Relaxed structures from a DFT study of C on Si's site next to P on Si's site in Si3N4 (P63/m)

They can include metastable forms, forms that only their symmetry keeps from distorting, and reference structures, such as a clean host or a free molecule. Many lattices were held, and may come from another functional. Learned potentials proposed many of the starting structures, and made any amorphous part.

A supercell with the defect (1 C, 48 N, 1 P and 34 Si atoms, charge +1), relaxed in r2SCAN:
84
Lattice="3.8027 -6.5865 -5.8122 3.8027 6.5865 -5.8122 7.6055 0 5.8122" pbc="T T T"
N 6.228 -1.952 -9.449
N 6.572 2.204 -9.416
Si 9.991 -1.195 -8.09
Si 5.396 -1.509 -7.983
N 5.228 0.225 -7.974
Si 7.405 2.699 -7.971
N 9.991 -0.233 -6.623
Si 9.816 1.488 -6.573
Si 7.804 -2.704 -6.535
N 6.232 -1.977 -6.537
Si 5.198 1.16 -6.516
N 6.631 2.183 -6.466
N 5.149 -4.541 -5.084
Si 3.551 -3.873 -5.075
N 3.794 -2.17 -5.063
N 8.622 -2.203 -5.094
N 11.406 -2.201 -5.109
Si 5.397 -1.528 -5.08
Si 12.984 -1.508 -5.088
Si 10.019 -1.17 -5.126
N 5.213 0.2 -5.085
N 12.814 0.215 -5.08
N 8.934 1.857 -5.102
P 7.469 2.693 -5.089
N 7.719 4.217 -5.082
N 4.832 4.607 -5.086
C 5.639 5.724 -5.085
N 5.979 6.321 -3.854
Si 5.987 -5.049 -3.68
N 10.006 -0.228 -3.651
Si 5.196 1.159 -3.654
N 3.826 2.226 -3.67
N 6.636 2.172 -3.709
N 7.591 -4.423 -3.642
N 10.391 -4.421 -3.64
Si 7.817 -2.692 -3.628
N 6.232 -1.978 -3.628
Si 12.786 1.165 -3.624
Si 9.819 1.489 -3.632
N 11.396 2.194 -3.636
Si 4 3.939 -3.622
N 2.396 -0.198 -3.548
N 5.167 -4.642 -2.205
Si 11.192 -3.916 -2.177
N 8.639 -2.196 -2.182
N 11.418 -2.198 -2.178
Si 5.411 -1.505 -2.173
Si 10.032 -1.162 -2.177
N 5.215 0.224 -2.197
N 8.994 1.973 -2.182
Si 7.415 2.684 -2.205
N 4.811 4.376 -2.183
N 7.598 4.405 -2.234
Si 9.197 5.079 -2.196
N 3.804 -2.166 -2.123
Si 2.391 -1.176 -2.083
N 6.592 2.177 -0.753
Si 8.972 -5.426 -0.726
N 7.587 -4.391 -0.717
N 10.375 -4.403 -0.721
Si 7.823 -2.669 -0.723
N 6.26 -1.945 -0.736
N 10.009 -0.195 -0.714
Si 5.196 1.14 -0.725
Si 2.181 1.536 -0.679
Si 9.831 1.53 -0.716
N 3.788 2.156 -0.731
N 11.436 2.231 -0.69
Si 11.608 3.945 -0.744
N 10.028 4.632 -0.727
N 2.179 -0.262 -0.499
N 8.638 -2.175 0.735
Si 5.381 -1.558 0.723
N 5.195 0.179 0.717
N 8.992 1.972 0.739
Si 7.398 2.668 0.717
Si 10.024 -1.131 0.766
Si 7.813 -2.674 2.174
N 6.257 -1.945 2.187
Si 5.188 1.137 2.163
Si 9.826 1.527 2.2
N 8.626 -2.196 3.639
N 5.185 0.211 3.629
N 8.983 1.953 3.659

A supercell with the defect (1 C, 48 N, 1 P and 34 Si atoms, charge +1), relaxed in HSE06:
84
Lattice="3.8027 -6.5865 -5.8122 3.8027 6.5865 -5.8122 7.6055 0 5.8122" pbc="T T T"
N 6.226 -1.953 -9.45
N 6.572 2.204 -9.416
Si 9.99 -1.194 -8.092
Si 5.395 -1.51 -7.983
N 5.227 0.224 -7.973
Si 7.405 2.7 -7.971
N 9.992 -0.232 -6.625
Si 9.817 1.489 -6.573
Si 7.804 -2.706 -6.534
N 6.231 -1.979 -6.539
Si 5.199 1.16 -6.515
N 6.636 2.179 -6.465
N 5.147 -4.54 -5.083
Si 3.549 -3.871 -5.075
N 3.793 -2.169 -5.062
N 8.622 -2.202 -5.094
N 11.405 -2.201 -5.111
Si 5.396 -1.53 -5.081
Si 12.983 -1.509 -5.089
Si 10.019 -1.169 -5.128
N 5.212 0.199 -5.084
N 12.814 0.214 -5.079
N 8.937 1.856 -5.102
P 7.472 2.688 -5.089
N 7.721 4.212 -5.079
N 4.831 4.616 -5.086
C 5.633 5.729 -5.084
N 5.974 6.321 -3.858
Si 5.986 -5.048 -3.68
N 10.006 -0.228 -3.652
Si 5.196 1.158 -3.653
N 3.828 2.228 -3.671
N 6.638 2.17 -3.71
N 7.591 -4.426 -3.642
N 10.391 -4.419 -3.642
Si 7.818 -2.694 -3.628
N 6.232 -1.981 -3.629
Si 12.786 1.163 -3.624
Si 9.82 1.49 -3.631
N 11.397 2.193 -3.634
Si 4 3.941 -3.623
N 2.395 -0.196 -3.548
N 5.168 -4.641 -2.204
Si 11.191 -3.915 -2.178
N 8.639 -2.196 -2.182
N 11.417 -2.198 -2.179
Si 5.411 -1.508 -2.174
Si 10.032 -1.161 -2.178
N 5.216 0.222 -2.196
N 8.995 1.975 -2.181
Si 7.415 2.685 -2.206
N 4.809 4.378 -2.183
N 7.596 4.406 -2.237
Si 9.196 5.076 -2.197
N 3.802 -2.165 -2.121
Si 2.391 -1.174 -2.081
N 6.592 2.178 -0.755
Si 8.973 -5.427 -0.726
N 7.588 -4.391 -0.717
N 10.374 -4.403 -0.723
Si 7.824 -2.67 -0.723
N 6.259 -1.95 -0.737
N 10.009 -0.194 -0.715
Si 5.197 1.138 -0.724
Si 2.18 1.538 -0.678
Si 9.833 1.532 -0.715
N 3.788 2.154 -0.73
N 11.439 2.233 -0.687
Si 11.608 3.947 -0.742
N 10.026 4.63 -0.728
N 2.175 -0.261 -0.494
N 8.639 -2.176 0.736
Si 5.381 -1.562 0.722
N 5.2 0.178 0.718
N 8.993 1.973 0.74
Si 7.398 2.669 0.715
Si 10.024 -1.129 0.766
Si 7.815 -2.675 2.176
N 6.257 -1.948 2.187
Si 5.189 1.136 2.163
Si 9.827 1.53 2.2
N 8.627 -2.194 3.641
N 5.187 0.21 3.629
N 8.983 1.955 3.659

A supercell with the defect (1 C, 48 N, 1 P and 34 Si atoms, charge +1), relaxed in PBEsol:
84
Lattice="3.8027 -6.5865 -5.8122 3.8027 6.5865 -5.8122 7.6055 0 5.8122" pbc="T T T"
N 6.238 -1.963 -9.45
N 6.556 2.202 -9.416
Si 10.001 -1.177 -8.094
Si 5.404 -1.524 -7.983
N 5.226 0.212 -7.974
Si 7.387 2.701 -7.971
N 9.994 -0.218 -6.623
Si 9.808 1.505 -6.572
Si 7.821 -2.709 -6.537
N 6.243 -1.989 -6.538
Si 5.188 1.147 -6.516
N 6.615 2.185 -6.464
N 5.139 -4.534 -5.084
Si 3.534 -3.872 -5.075
N 3.795 -2.17 -5.062
N 8.637 -2.202 -5.094
N 11.406 -2.2 -5.11
Si 5.404 -1.546 -5.081
Si 12.991 -1.522 -5.089
Si 10.028 -1.155 -5.128
N 5.211 0.184 -5.085
N 12.809 0.203 -5.08
N 8.922 1.875 -5.102
P 7.45 2.703 -5.089
N 7.687 4.241 -5.08
N 4.849 4.608 -5.087
C 5.666 5.721 -5.084
N 5.989 6.327 -3.858
Si 5.983 -5.042 -3.68
N 10.008 -0.213 -3.652
Si 5.187 1.146 -3.654
N 3.828 2.226 -3.673
N 6.62 2.174 -3.711
N 7.591 -4.425 -3.64
N 10.379 -4.422 -3.64
Si 7.833 -2.696 -3.628
N 6.242 -1.992 -3.627
Si 12.775 1.152 -3.625
Si 9.811 1.507 -3.632
N 11.395 2.195 -3.636
Si 4.019 3.938 -3.628
N 2.404 -0.184 -3.546
N 5.155 -4.636 -2.206
Si 11.178 -3.914 -2.176
N 8.651 -2.192 -2.181
N 11.419 -2.198 -2.179
Si 5.417 -1.522 -2.174
Si 10.042 -1.148 -2.177
N 5.214 0.209 -2.197
N 8.984 1.985 -2.181
Si 7.397 2.688 -2.205
N 4.827 4.377 -2.184
N 7.598 4.407 -2.232
Si 9.203 5.063 -2.195
N 3.804 -2.166 -2.123
Si 2.403 -1.159 -2.079
N 6.579 2.176 -0.753
Si 8.962 -5.438 -0.726
N 7.586 -4.388 -0.715
N 10.361 -4.406 -0.722
Si 7.837 -2.669 -0.721
N 6.261 -1.961 -0.732
N 10.016 -0.182 -0.714
Si 5.19 1.128 -0.725
Si 2.178 1.542 -0.678
Si 9.826 1.546 -0.716
N 3.79 2.153 -0.733
N 11.437 2.231 -0.689
Si 11.627 3.944 -0.739
N 10.038 4.621 -0.726
N 2.191 -0.257 -0.495
N 8.652 -2.169 0.736
Si 5.377 -1.57 0.723
N 5.194 0.168 0.717
N 8.984 1.983 0.74
Si 7.384 2.671 0.717
Si 10.036 -1.116 0.768
Si 7.828 -2.675 2.174
N 6.259 -1.959 2.184
Si 5.182 1.126 2.163
Si 9.822 1.543 2.2
N 8.64 -2.191 3.638
N 5.179 0.198 3.629
N 8.974 1.959 3.66

A supercell with the defect (1 C, 48 N, 1 P and 34 Si atoms, charge +1), relaxed in RPBE:
84
Lattice="3.8027 -6.5865 -5.8122 3.8027 6.5865 -5.8122 7.6055 0 5.8122" pbc="T T T"
N 6.238 -1.959 -9.45
N 6.561 2.2 -9.417
Si 9.998 -1.179 -8.093
Si 5.404 -1.521 -7.983
N 5.23 0.213 -7.975
Si 7.39 2.701 -7.972
N 9.991 -0.221 -6.623
Si 9.809 1.501 -6.573
Si 7.819 -2.707 -6.536
N 6.244 -1.983 -6.538
Si 5.19 1.148 -6.516
N 6.617 2.181 -6.468
N 5.141 -4.533 -5.084
Si 3.537 -3.872 -5.075
N 3.795 -2.169 -5.062
N 8.634 -2.199 -5.094
N 11.406 -2.2 -5.11
Si 5.404 -1.542 -5.08
Si 12.991 -1.52 -5.089
Si 10.026 -1.157 -5.128
N 5.214 0.187 -5.085
N 12.814 0.204 -5.08
N 8.923 1.864 -5.102
P 7.454 2.701 -5.089
N 7.69 4.241 -5.081
N 4.844 4.606 -5.087
C 5.656 5.725 -5.084
N 5.984 6.329 -3.853
Si 5.983 -5.041 -3.679
N 10.006 -0.216 -3.651
Si 5.189 1.147 -3.654
N 3.826 2.225 -3.673
N 6.622 2.17 -3.707
N 7.592 -4.425 -3.639
N 10.383 -4.425 -3.64
Si 7.831 -2.694 -3.628
N 6.243 -1.986 -3.627
Si 12.778 1.153 -3.625
Si 9.811 1.503 -3.631
N 11.395 2.195 -3.635
Si 4.015 3.937 -3.626
N 2.399 -0.186 -3.547
N 5.156 -4.639 -2.205
Si 11.18 -3.916 -2.177
N 8.649 -2.19 -2.181
N 11.42 -2.198 -2.178
Si 5.417 -1.518 -2.174
Si 10.04 -1.15 -2.177
N 5.216 0.212 -2.197
N 8.983 1.98 -2.181
Si 7.4 2.686 -2.204
N 4.824 4.379 -2.183
N 7.598 4.407 -2.234
Si 9.203 5.066 -2.195
N 3.804 -2.165 -2.123
Si 2.4 -1.161 -2.081
N 6.583 2.172 -0.752
Si 8.965 -5.437 -0.726
N 7.586 -4.389 -0.715
N 10.365 -4.409 -0.722
Si 7.835 -2.668 -0.722
N 6.264 -1.954 -0.733
N 10.011 -0.184 -0.714
Si 5.192 1.128 -0.725
Si 2.178 1.543 -0.679
Si 9.825 1.542 -0.716
N 3.79 2.153 -0.734
N 11.436 2.229 -0.69
Si 11.623 3.943 -0.741
N 10.037 4.625 -0.727
N 2.186 -0.255 -0.5
N 8.649 -2.168 0.736
Si 5.38 -1.568 0.723
N 5.195 0.169 0.717
N 8.983 1.977 0.739
Si 7.386 2.669 0.717
Si 10.032 -1.117 0.768
Si 7.826 -2.674 2.174
N 6.262 -1.952 2.185
Si 5.184 1.126 2.163
Si 9.821 1.539 2.2
N 8.637 -2.19 3.638
N 5.183 0.2 3.629
N 8.973 1.955 3.659
